Relaxed structures from a DFT study of Cl on O's site in amorphous In-Zn oxide (In:Zn = 1:2)

They can include metastable forms and reference structures, such as a clean host or a free molecule. Learned potentials proposed many of the starting structures, and made any amorphous part.

A periodic cell (ClIn24O83Zn48, charge +1), relaxed in r2SCAN:
156
Lattice="12.6061 0 0 0 12.6061 0 0 0 12.6061" pbc="T T T"
Zn 4.894 8.227 0.223
O 12.575 8.338 0.345
Zn 4.22 12.522 0.291
In 8.035 9.924 0.419
O 9.475 5.089 0.481
O 10.203 10.245 0.516
Zn 1.226 11.88 0.472
Zn 11.637 6.65 0.589
Zn 8.229 3.682 0.757
O 12.477 4.937 0.871
In 11.816 1.534 0.963
O 4.173 1.836 0.977
Zn 2.437 2.715 1.133
O 6.054 9.492 1.129
Zn 8.716 0.58 1.525
O 1.197 1.246 1.641
In 8.551 6.658 1.598
O 7.586 2.158 1.707
O 1.909 7.13 1.742
O 0.768 10.71 1.929
O 7.856 11.434 1.943
In 5.026 4.952 2.011
O 4.875 7.074 2.044
Zn 11.347 10.948 2.03
O 10.63 2.798 2.118
Zn 1.4 5.293 2.071
Zn 0.777 8.751 2.091
O 10.626 0.167 2.152
O 7.263 5.022 2.247
O 4.137 12.041 2.186
Zn 5.871 11.194 2.267
O 2.905 4.176 2.406
O 10.591 6.724 2.376
In 11.042 4.686 2.619
Zn 2.566 11.155 2.811
Zn 4.435 1.533 2.851
O 8.182 8.3 2.877
Zn 3.222 7.498 3.092
In 6.154 8.322 3.177
Zn 8.68 10.229 3.333
O 5.181 3.491 3.501
Zn 1.339 1.073 3.583
Zn 10.712 1.499 3.636
In 7.284 3.062 3.564
O 2.967 9.392 3.598
O 10.663 9.974 3.595
O 0.244 4.877 3.675
Zn 10.972 8.038 3.739
O 0.355 8.221 3.981
O 5.957 10.245 3.968
Cl 6.136 0.702 4.213
O 3.08 1.742 4.271
O 9.02 1.812 4.477
O 2.83 6.169 4.533
O 1.559 11.825 4.475
O 12.395 1.714 4.577
In 3.269 3.932 4.638
Zn 0.873 6.472 4.683
O 10.331 4.515 4.887
O 5.332 7.868 5.105
Zn 4.283 9.68 5.056
In 1.335 9.756 5.069
O 8.607 10.822 5.195
Zn 9.007 0.165 5.441
In 12.361 3.717 5.458
O 7.3 3.544 5.593
Zn 6.457 11.229 5.583
O 10.559 7.926 5.685
Zn 0.081 0 5.827
Zn 9.655 6.13 5.787
In 10.532 10.146 5.773
In 3.549 0.567 5.95
Zn 9.253 3.222 5.893
O 1.75 3.603 6.14
O 4.422 11.314 6.166
In 3.787 6.884 6.28
O 2.731 8.83 6.33
O 10.782 12.558 6.317
O 4.354 4.684 6.393
O 0.174 5.821 6.388
O 7.89 6.59 6.463
O 12.507 10.38 6.498
In 6.399 5.144 6.587
Zn 6.689 8.143 6.723
O 7.516 12.552 6.753
O 1.688 0.473 6.933
Zn 11.619 7.161 7.188
O 6.55 9.959 7.231
O 4.755 1.684 7.288
In 6.892 1.819 7.276
O 11.873 2.793 7.425
Zn 8.218 10.898 7.48
O 5.495 6.881 7.65
O 8.999 2.48 7.668
Zn 1.171 2.191 7.75
O 10.22 5.831 7.762
Zn 10.553 1.203 7.854
In 1.454 5.073 7.873
O 9.948 10.209 7.882
Zn 4.795 10.455 7.955
O 2.689 6.714 8.149
O 6.47 3.78 8.206
Zn 2.041 8.66 8.171
In 4.367 3.525 8.412
Zn 10.976 4.191 8.516
Zn 8.62 6.614 8.454
O 0.05 8.076 8.558
In 12.032 10.117 8.608
Zn 2.192 12.162 8.585
O 2.331 3.449 8.807
O 3.885 9.085 9.094
O 8.034 8.271 9.188
O 1.438 10.444 9.17
O 4.058 11.776 9.227
O 12.561 4.956 9.449
O 1.395 1.048 9.529
O 7.107 1.281 9.474
In 4.477 7.133 9.455
In 7.929 3.361 9.617
O 10.758 0.534 9.725
Zn 9.147 9.667 9.671
Zn 5.21 0.599 9.757
O 4.5 5.106 9.936
O 9.913 3.753 10.147
O 7.921 5.649 10.115
Zn 12.587 6.856 10.066
O 4.445 2.309 10.284
O 10.969 9.975 10.407
Zn 2.537 2.224 10.463
Zn 12.524 0.844 10.586
In 3.101 10.34 10.64
Zn 7.512 7.58 10.877
Zn 7.582 0.149 11.043
Zn 10.157 2.053 10.965
O 8.293 10.892 11.064
Zn 6.119 5.249 11.176
Zn 9.618 5.486 11.173
O 1.611 6.148 11.233
O 11.037 6.836 11.269
O 5.648 7.248 11.279
Zn 3.241 4.966 11.435
In 0.295 4.353 11.482
In 10.327 11.697 11.505
O 7.2 3.515 11.624
O 11.951 2.492 11.692
O 5.791 0.329 11.799
O 2.119 3.403 11.933
O 2.7 11.917 11.917
O 3.236 8.82 12.034
Zn 10.944 8.785 11.979
O 9.176 0.816 12.12
In 5.499 2.465 12.14
O 12.175 12.436 12.224
Zn 1.798 7.643 12.44
O 8.495 7.935 12.498
O 4.837 4.569 12.599

A periodic cell (ClIn24O83Zn48, charge +1), relaxed in HSE06:
156
Lattice="12.6061 0 0 0 12.6061 0 0 0 12.6061" pbc="T T T"
Zn 4.9 8.246 0.205
Zn 4.205 12.527 0.289
O 12.583 8.318 0.362
In 8.051 9.926 0.423
Zn 1.21 11.857 0.437
O 9.456 5.099 0.482
O 10.213 10.252 0.503
Zn 11.603 6.646 0.585
Zn 8.191 3.702 0.756
O 12.481 4.952 0.874
In 11.836 1.54 0.971
O 4.179 1.842 0.97
Zn 2.444 2.724 1.125
O 6.065 9.495 1.129
Zn 8.731 0.577 1.544
O 1.201 1.265 1.65
In 8.539 6.652 1.609
O 7.619 2.167 1.738
O 1.925 7.137 1.752
O 0.773 10.708 1.909
In 5.022 4.954 2.003
O 4.882 7.07 2.046
Zn 11.344 10.955 2.041
O 7.875 11.415 1.951
O 10.677 2.813 2.125
Zn 1.4 5.309 2.085
Zn 0.794 8.752 2.101
O 10.648 0.183 2.152
O 7.245 5.027 2.232
O 4.144 12.039 2.181
Zn 5.881 11.186 2.276
O 2.904 4.181 2.408
O 10.574 6.709 2.384
In 11.059 4.692 2.63
Zn 4.434 1.523 2.847
Zn 2.561 11.157 2.812
O 8.166 8.272 2.904
Zn 3.234 7.496 3.103
In 6.146 8.327 3.159
Zn 8.668 10.201 3.363
O 5.176 3.5 3.488
Zn 1.34 1.086 3.593
Zn 10.719 1.52 3.636
In 7.267 3.061 3.564
O 2.962 9.396 3.6
O 10.66 9.966 3.599
O 0.241 4.892 3.685
Zn 10.979 8.032 3.741
O 0.359 8.223 3.99
O 5.971 10.236 3.975
Cl 6.14 0.707 4.212
O 3.093 1.736 4.283
O 9.023 1.785 4.48
O 2.833 6.162 4.538
O 1.515 11.809 4.46
O 12.401 1.732 4.587
In 3.273 3.932 4.63
Zn 0.879 6.474 4.703
O 10.347 4.506 4.902
O 5.312 7.858 5.076
Zn 4.28 9.678 5.05
In 1.338 9.755 5.069
O 8.635 10.799 5.228
Zn 9.026 0.153 5.472
In 12.365 3.726 5.462
O 7.314 3.569 5.562
Zn 6.428 11.247 5.591
O 10.564 7.912 5.685
Zn 0.092 0.005 5.816
Zn 9.655 6.12 5.808
In 10.553 10.121 5.773
Zn 9.247 3.201 5.875
In 3.573 0.588 5.965
O 1.752 3.619 6.12
O 4.406 11.322 6.158
In 3.786 6.872 6.271
O 2.726 8.817 6.319
O 10.805 12.555 6.337
O 4.368 4.675 6.377
O 0.178 5.817 6.406
O 7.88 6.572 6.472
O 12.509 10.344 6.501
In 6.401 5.127 6.577
Zn 6.661 8.123 6.668
O 7.513 12.536 6.756
O 1.714 0.475 6.924
Zn 11.618 7.153 7.2
O 6.531 9.935 7.207
O 4.784 1.689 7.283
In 6.913 1.791 7.314
O 11.878 2.811 7.426
Zn 8.221 10.836 7.417
O 5.483 6.869 7.626
Zn 1.172 2.19 7.73
O 8.988 2.469 7.66
O 10.215 5.842 7.782
Zn 10.555 1.21 7.861
In 1.453 5.067 7.874
O 9.963 10.192 7.878
Zn 4.789 10.445 7.951
O 2.693 6.695 8.13
O 6.479 3.774 8.194
Zn 2.04 8.645 8.161
In 4.38 3.525 8.395
Zn 10.978 4.201 8.531
Zn 8.6 6.628 8.458
O 0.053 8.067 8.572
In 12.038 10.097 8.601
Zn 2.183 12.165 8.592
O 2.349 3.447 8.767
O 3.873 9.068 9.089
O 8.058 8.287 9.217
O 1.433 10.442 9.165
O 4.057 11.763 9.226
In 4.483 7.125 9.426
O 1.38 1.056 9.521
O 7.106 1.293 9.486
O 12.576 4.941 9.468
In 7.912 3.374 9.625
O 10.746 0.555 9.74
Zn 9.163 9.692 9.68
Zn 5.203 0.59 9.772
O 4.494 5.106 9.917
O 9.884 3.753 10.146
O 7.903 5.652 10.12
Zn 12.578 6.841 10.078
O 4.437 2.311 10.262
Zn 2.527 2.246 10.429
O 10.991 10.018 10.401
Zn 12.509 0.87 10.582
In 3.093 10.326 10.623
Zn 7.498 7.59 10.884
Zn 10.158 2.065 10.982
Zn 7.581 0.161 11.064
O 8.302 10.902 11.083
Zn 6.102 5.259 11.169
Zn 9.601 5.495 11.18
O 1.607 6.148 11.244
O 11.02 6.857 11.272
O 5.626 7.254 11.251
Zn 3.238 4.971 11.42
In 0.304 4.357 11.503
In 10.325 11.717 11.514
O 7.172 3.509 11.621
O 11.948 2.51 11.71
O 5.779 0.346 11.793
O 2.119 3.404 11.918
O 2.704 11.887 11.909
O 3.233 8.831 12.027
Zn 11.018 8.832 11.964
O 9.174 0.818 12.131
In 5.465 2.475 12.113
O 12.168 12.456 12.221
Zn 1.808 7.64 12.452
O 8.434 7.93 12.534
O 4.826 4.572 12.598

A periodic cell (ClIn24O83Zn48, charge -1), relaxed in r2SCAN:
156
Lattice="12.6061 0 0 0 12.6061 0 0 0 12.6061" pbc="T T T"
Zn 4.839 8.231 0.171
Zn 4.231 12.51 0.269
O 9.56 5.215 0.449
O 12.572 8.184 0.451
In 8.064 9.916 0.484
Zn 1.225 11.913 0.529
Zn 11.488 6.536 0.56
O 10.251 10.251 0.603
Zn 8.249 3.815 0.673
O 4.252 1.821 0.923
O 12.477 4.908 0.871
In 11.799 1.588 1.028
Zn 2.495 2.675 1.066
O 6.008 9.522 1.058
Zn 8.691 0.625 1.467
O 7.592 2.24 1.601
In 8.552 6.719 1.59
O 1.206 1.263 1.664
O 1.943 7.086 1.775
In 5.02 4.934 1.927
O 0.732 10.675 1.94
O 7.812 11.494 1.916
O 7.228 5.098 2.038
Zn 1.406 5.253 2.048
O 4.857 7.067 1.958
Zn 0.797 8.703 2.131
Zn 11.349 10.985 2.134
O 10.598 0.2 2.19
O 10.605 2.84 2.199
Zn 5.839 11.224 2.226
O 4.097 12.053 2.182
O 2.926 4.136 2.357
O 10.545 6.747 2.467
In 11.049 4.718 2.745
Zn 4.451 1.512 2.823
O 8.162 8.457 2.764
Zn 2.546 11.139 2.823
In 6.12 8.355 3.049
Zn 3.261 7.482 3.108
O 5.212 3.468 3.431
Zn 8.66 10.416 3.355
In 7.317 3.09 3.482
Zn 1.341 1.061 3.615
O 2.904 9.37 3.592
Zn 10.619 1.491 3.711
O 0.314 4.831 3.673
O 10.586 10.072 3.721
Zn 10.897 8.124 3.813
O 5.87 10.224 3.898
O 0.293 8.2 4
Cl 6.156 0.696 4.212
O 3.108 1.702 4.275
O 8.935 1.86 4.535
O 2.816 6.129 4.497
O 1.525 11.797 4.46
O 12.365 1.671 4.581
In 3.289 3.903 4.586
Zn 0.865 6.451 4.67
O 10.458 4.546 4.924
O 5.234 7.801 4.937
O 7.655 4.265 5.107
Zn 4.22 9.673 5.064
In 1.241 9.756 5.077
O 8.467 11.115 5.175
In 12.393 3.682 5.482
Zn 6.51 11.097 5.522
O 10.473 8.007 5.732
Zn 0.008 0.004 5.85
Zn 8.771 0.383 5.822
Zn 9.637 6.108 5.809
Zn 9.146 3.299 5.899
In 10.305 10.3 5.914
In 3.589 0.535 5.976
O 1.799 3.587 6.101
In 3.746 6.82 6.241
O 4.491 11.296 6.163
O 4.394 4.616 6.311
O 2.669 8.795 6.288
O 10.684 0.022 6.377
O 0.214 5.821 6.397
Zn 6.6 8.048 6.433
In 6.429 5.117 6.499
O 7.911 6.653 6.514
O 12.397 10.458 6.473
O 1.679 0.439 6.899
O 6.506 9.805 7
Zn 11.625 7.178 7.126
O 4.839 1.476 7.381
O 12.047 2.793 7.447
O 5.457 6.858 7.542
In 6.969 0.908 7.656
O 9.386 2.914 7.739
Zn 1.268 2.159 7.753
O 10.232 5.942 7.81
Zn 10.624 1.321 7.902
In 1.478 4.994 7.87
O 6.562 3.745 8.034
O 9.86 10.196 8.01
O 2.675 6.674 8.121
Zn 4.92 10.567 8.063
Zn 2.058 8.645 8.155
Zn 7.807 10.36 8.285
In 4.535 3.379 8.356
Zn 8.588 6.775 8.402
Zn 10.912 4.186 8.466
O 0.053 8.063 8.522
In 11.989 10.085 8.572
Zn 2.042 12.12 8.566
O 2.481 3.398 8.76
O 6.523 11.712 8.914
O 3.898 9.05 9.085
O 8.018 8.481 9.236
O 1.369 10.381 9.158
O 3.796 11.716 9.268
In 8.026 3.52 9.449
O 12.57 4.909 9.424
In 4.469 7.079 9.37
O 1.376 1.054 9.549
O 7.508 1.496 9.625
O 10.768 0.594 9.759
Zn 5.134 0.305 9.905
O 4.549 5.045 9.861
Zn 9.423 9.494 9.937
O 7.933 5.8 10.036
Zn 12.559 6.812 10.002
O 9.951 3.853 10.249
O 4.573 2.157 10.258
Zn 2.655 2.157 10.406
O 11.16 10.028 10.515
Zn 12.508 0.939 10.632
In 3.001 10.272 10.635
Zn 7.43 7.63 10.87
Zn 7.61 12.603 10.853
Zn 10.056 2.095 10.977
Zn 6.104 5.246 11.149
Zn 9.612 5.594 11.116
O 8.424 10.823 11.147
O 1.624 6.085 11.203
O 11.028 6.952 11.212
O 5.589 7.232 11.233
Zn 3.254 4.889 11.339
In 0.294 4.315 11.469
O 7.238 3.643 11.558
In 10.373 11.743 11.578
O 11.892 2.513 11.749
O 5.871 0.248 11.829
O 2.124 3.329 11.863
O 3.147 8.783 12.049
O 2.696 11.852 11.973
O 9.182 0.803 12.139
In 5.665 2.405 12.101
Zn 11.093 8.853 12.093
O 12.2 12.495 12.28
O 4.81 4.505 12.534
Zn 1.774 7.525 12.469
O 8.454 7.953 12.466

A periodic cell (ClIn24O83Zn48, charge -1), relaxed in HSE06:
156
Lattice="12.6061 0 0 0 12.6061 0 0 0 12.6061" pbc="T T T"
Zn 4.845 8.241 0.155
Zn 4.215 12.519 0.268
O 9.537 5.216 0.458
O 12.571 8.182 0.466
In 8.072 9.931 0.474
Zn 1.213 11.895 0.496
Zn 11.48 6.539 0.564
O 10.255 10.265 0.593
Zn 8.197 3.833 0.678
O 4.255 1.829 0.917
O 12.485 4.921 0.872
In 11.828 1.595 1.035
Zn 2.502 2.688 1.063
O 6.023 9.521 1.054
Zn 8.711 0.624 1.483
In 8.547 6.721 1.592
O 1.217 1.277 1.671
O 7.643 2.251 1.654
O 1.953 7.097 1.782
In 5.028 4.939 1.924
O 0.74 10.676 1.92
O 7.829 11.478 1.919
O 7.21 5.125 2.028
O 4.859 7.067 1.96
Zn 1.408 5.269 2.065
Zn 0.809 8.707 2.142
Zn 11.352 10.993 2.139
O 10.623 0.217 2.184
O 10.668 2.852 2.208
Zn 5.846 11.213 2.232
O 4.103 12.052 2.178
O 2.931 4.144 2.364
O 10.533 6.735 2.472
Zn 4.459 1.511 2.821
In 11.055 4.727 2.754
O 8.148 8.42 2.798
Zn 2.54 11.142 2.826
In 6.115 8.352 3.036
Zn 3.268 7.483 3.118
O 5.215 3.472 3.418
Zn 8.66 10.377 3.362
In 7.308 3.067 3.51
Zn 1.35 1.077 3.625
O 2.898 9.378 3.598
Zn 10.635 1.511 3.707
O 0.304 4.85 3.68
O 10.594 10.064 3.72
Zn 10.906 8.118 3.819
O 5.877 10.21 3.897
O 0.3 8.203 4.009
Cl 6.167 0.693 4.212
O 3.128 1.696 4.289
O 1.468 11.782 4.444
O 8.95 1.846 4.544
O 2.817 6.126 4.503
O 12.377 1.691 4.59
In 3.297 3.905 4.581
Zn 0.871 6.453 4.69
O 10.461 4.545 4.931
O 5.219 7.794 4.916
O 7.643 4.242 5.118
Zn 4.221 9.672 5.061
In 1.241 9.753 5.079
O 8.486 11.08 5.183
In 12.396 3.693 5.48
Zn 6.522 11.083 5.519
O 10.475 7.996 5.734
Zn 8.795 0.355 5.811
Zn 9.634 6.11 5.824
Zn 0.024 12.604 5.831
Zn 9.152 3.288 5.897
In 10.321 10.284 5.916
In 3.625 0.556 5.993
O 1.798 3.606 6.078
In 3.743 6.812 6.234
O 4.486 11.306 6.151
O 4.408 4.61 6.29
O 2.662 8.787 6.279
O 10.71 0.009 6.385
O 0.212 5.818 6.412
Zn 6.581 8.027 6.404
In 6.426 5.109 6.497
O 7.897 6.636 6.523
O 12.397 10.42 6.48
O 1.712 0.438 6.885
O 6.488 9.782 6.983
Zn 11.621 7.17 7.141
O 4.875 1.49 7.376
O 12.049 2.81 7.438
O 5.439 6.852 7.525
In 6.98 0.849 7.655
Zn 1.268 2.158 7.72
O 9.379 2.904 7.743
O 10.224 5.943 7.822
Zn 10.625 1.32 7.9
In 1.471 4.989 7.87
O 9.876 10.182 8.006
O 6.549 3.82 8.081
O 2.675 6.657 8.102
Zn 2.055 8.632 8.146
Zn 4.911 10.564 8.053
Zn 7.786 10.319 8.27
In 4.546 3.38 8.355
Zn 8.569 6.763 8.414
Zn 10.908 4.186 8.474
O 0.052 8.054 8.537
In 11.992 10.064 8.571
Zn 2.035 12.125 8.57
O 2.492 3.396 8.715
O 6.512 11.685 8.903
O 3.881 9.037 9.079
O 8.033 8.486 9.247
O 1.36 10.382 9.154
O 3.789 11.707 9.265
In 8.022 3.49 9.446
O 12.582 4.897 9.442
In 4.468 7.076 9.35
O 1.356 1.064 9.53
O 7.468 1.485 9.608
O 10.758 0.608 9.769
Zn 5.136 0.295 9.897
O 4.525 5.055 9.859
Zn 9.425 9.529 9.934
Zn 12.549 6.798 10.017
O 7.925 5.806 10.061
O 4.548 2.153 10.234
O 9.925 3.847 10.25
Zn 2.63 2.186 10.371
O 11.167 10.052 10.512
Zn 12.497 0.956 10.626
In 2.993 10.265 10.617
Zn 7.612 0.025 10.888
Zn 7.431 7.637 10.878
Zn 10.072 2.1 10.995
Zn 6.097 5.247 11.123
Zn 9.603 5.586 11.13
O 1.614 6.093 11.22
O 11.02 6.955 11.226
O 5.581 7.242 11.206
O 8.43 10.84 11.153
Zn 3.248 4.909 11.347
In 0.303 4.323 11.488
O 7.21 3.621 11.553
In 10.376 11.755 11.585
O 5.853 0.271 11.818
O 11.899 2.527 11.764
O 2.124 3.336 11.853
O 3.148 8.791 12.033
O 2.7 11.827 11.965
O 9.177 0.801 12.142
In 5.611 2.421 12.059
Zn 11.129 8.88 12.087
O 12.195 12.513 12.274
O 4.807 4.515 12.536
Zn 1.776 7.54 12.48
O 8.431 7.967 12.49

A periodic cell (In24O84Zn48), relaxed in r2SCAN:
156
Lattice="12.6061 0 0 0 12.6061 0 0 0 12.6061" pbc="T T T"
O 4.627 4.462 0.062
Zn 4.856 8.27 0.207
O 12.588 8.375 0.268
Zn 4.241 12.468 0.251
In 8.132 9.971 0.518
Zn 1.236 11.911 0.476
O 9.546 5.055 0.587
Zn 11.793 6.653 0.591
O 10.276 10.244 0.596
In 11.759 1.539 0.834
O 12.515 4.89 0.83
Zn 8.073 3.853 1
O 6.115 9.47 1.049
O 4.248 1.719 1.055
Zn 2.525 2.665 1.094
Zn 8.727 0.674 1.544
In 8.657 6.795 1.481
O 1.177 1.242 1.566
O 7.427 2.183 1.705
O 7.081 5.447 1.814
O 1.825 7.127 1.766
O 0.721 10.699 1.902
In 4.985 4.997 2.033
O 4.741 7.135 1.984
O 7.827 11.533 1.974
O 10.668 0.176 2.116
O 10.666 2.798 2.084
Zn 1.403 5.255 2.065
Zn 0.687 8.75 2.059
O 4.115 11.883 2.147
Zn 11.304 10.953 2.152
Zn 5.872 11.126 2.189
O 2.879 4.13 2.389
O 10.654 6.81 2.363
In 11.013 4.713 2.528
O 8.21 8.419 2.765
Zn 2.495 11.074 2.807
Zn 4.465 1.141 2.92
Zn 3.161 7.528 3.105
In 6.18 8.22 3.069
Zn 1.338 1.084 3.499
Zn 8.418 10.369 3.543
Zn 10.765 1.505 3.562
O 5.186 3.632 3.572
O 0.205 4.913 3.635
O 3.015 9.397 3.668
In 6.934 2.433 3.763
Zn 10.872 8.138 3.78
O 10.417 10.093 3.752
O 6.175 10.179 3.872
O 0.29 8.281 3.968
O 8.938 1.643 4.201
O 3.066 1.713 4.208
O 5.784 0.732 4.397
O 1.424 11.758 4.39
O 12.416 1.754 4.53
O 2.799 6.147 4.521
In 3.277 3.899 4.584
Zn 0.834 6.505 4.626
O 10.383 4.476 4.879
O 5.335 7.78 4.981
Zn 4.4 9.62 5.109
In 1.354 9.728 5.121
O 7.463 3.763 5.264
Zn 6.321 11.556 5.261
In 12.37 3.741 5.421
Zn 9.195 0.331 5.549
O 8.344 11.231 5.472
Zn 9.212 3.119 5.615
Zn 0.237 0.058 5.725
O 10.499 7.95 5.711
Zn 9.689 6.076 5.79
In 3.829 0.697 5.899
In 10.484 10.251 5.881
O 1.754 3.58 6.11
O 4.469 11.35 6.063
In 3.818 6.827 6.245
O 10.991 12.441 6.216
O 2.791 8.794 6.335
O 4.383 4.614 6.383
O 0.218 5.827 6.365
In 6.456 5.043 6.466
O 7.935 6.537 6.469
Zn 6.718 8.042 6.606
O 12.494 10.16 6.576
O 1.864 0.5 6.813
O 8.977 1.722 7.014
O 6.417 9.827 6.954
Zn 11.669 7.193 7.137
O 4.973 1.689 7.338
O 11.87 2.756 7.405
O 5.534 6.782 7.575
Zn 7.914 10.846 7.568
Zn 1.257 2.179 7.678
Zn 10.734 1.076 7.806
In 7.064 1.512 7.842
In 1.534 5.032 7.824
O 10.277 5.862 7.756
O 9.829 10.339 7.893
Zn 4.935 10.556 7.947
O 6.681 3.704 8.136
O 2.75 6.668 8.139
Zn 2.096 8.626 8.17
In 4.524 3.513 8.397
Zn 8.706 6.739 8.428
Zn 11.056 4.228 8.494
Zn 2.132 12.105 8.455
O 6.719 12.144 8.47
O 0.099 8.013 8.574
In 12.003 10.032 8.649
O 2.478 3.415 8.755
O 7.99 8.368 9.137
O 3.939 9.036 9.1
O 1.415 10.407 9.147
O 3.921 11.698 9.185
O 1.411 1.038 9.427
O 0.066 4.894 9.404
In 4.571 7.094 9.398
O 10.816 0.448 9.646
Zn 9.075 9.788 9.68
Zn 5.234 0.318 9.801
O 7.88 1.694 9.84
In 7.824 3.793 9.856
O 9.919 3.791 10.039
O 4.617 5.073 9.964
Zn 0.065 6.79 10.053
O 4.634 2.17 10.229
O 8.116 5.846 10.182
Zn 2.682 2.116 10.348
O 10.929 9.914 10.422
Zn 12.535 0.914 10.511
In 3.049 10.293 10.596
Zn 9.964 1.964 10.701
Zn 7.556 7.65 10.862
Zn 7.69 0.167 11.064
O 8.355 10.924 11.157
Zn 3.206 4.872 11.341
Zn 9.771 5.416 11.253
O 1.642 6.085 11.253
O 11.159 6.74 11.283
O 5.693 7.284 11.298
In 0.321 4.263 11.448
O 11.842 2.493 11.568
Zn 5.967 5.383 11.555
In 10.414 11.661 11.567
O 5.857 0.282 11.76
O 2.139 3.246 11.838
O 7.084 3.767 11.817
O 2.72 11.882 11.906
Zn 10.841 8.698 11.987
O 3.199 8.829 12.049
O 12.256 12.454 12.134
O 9.324 0.802 12.2
In 5.549 2.417 12.201
Zn 1.808 7.606 12.445
O 8.719 8.057 12.374
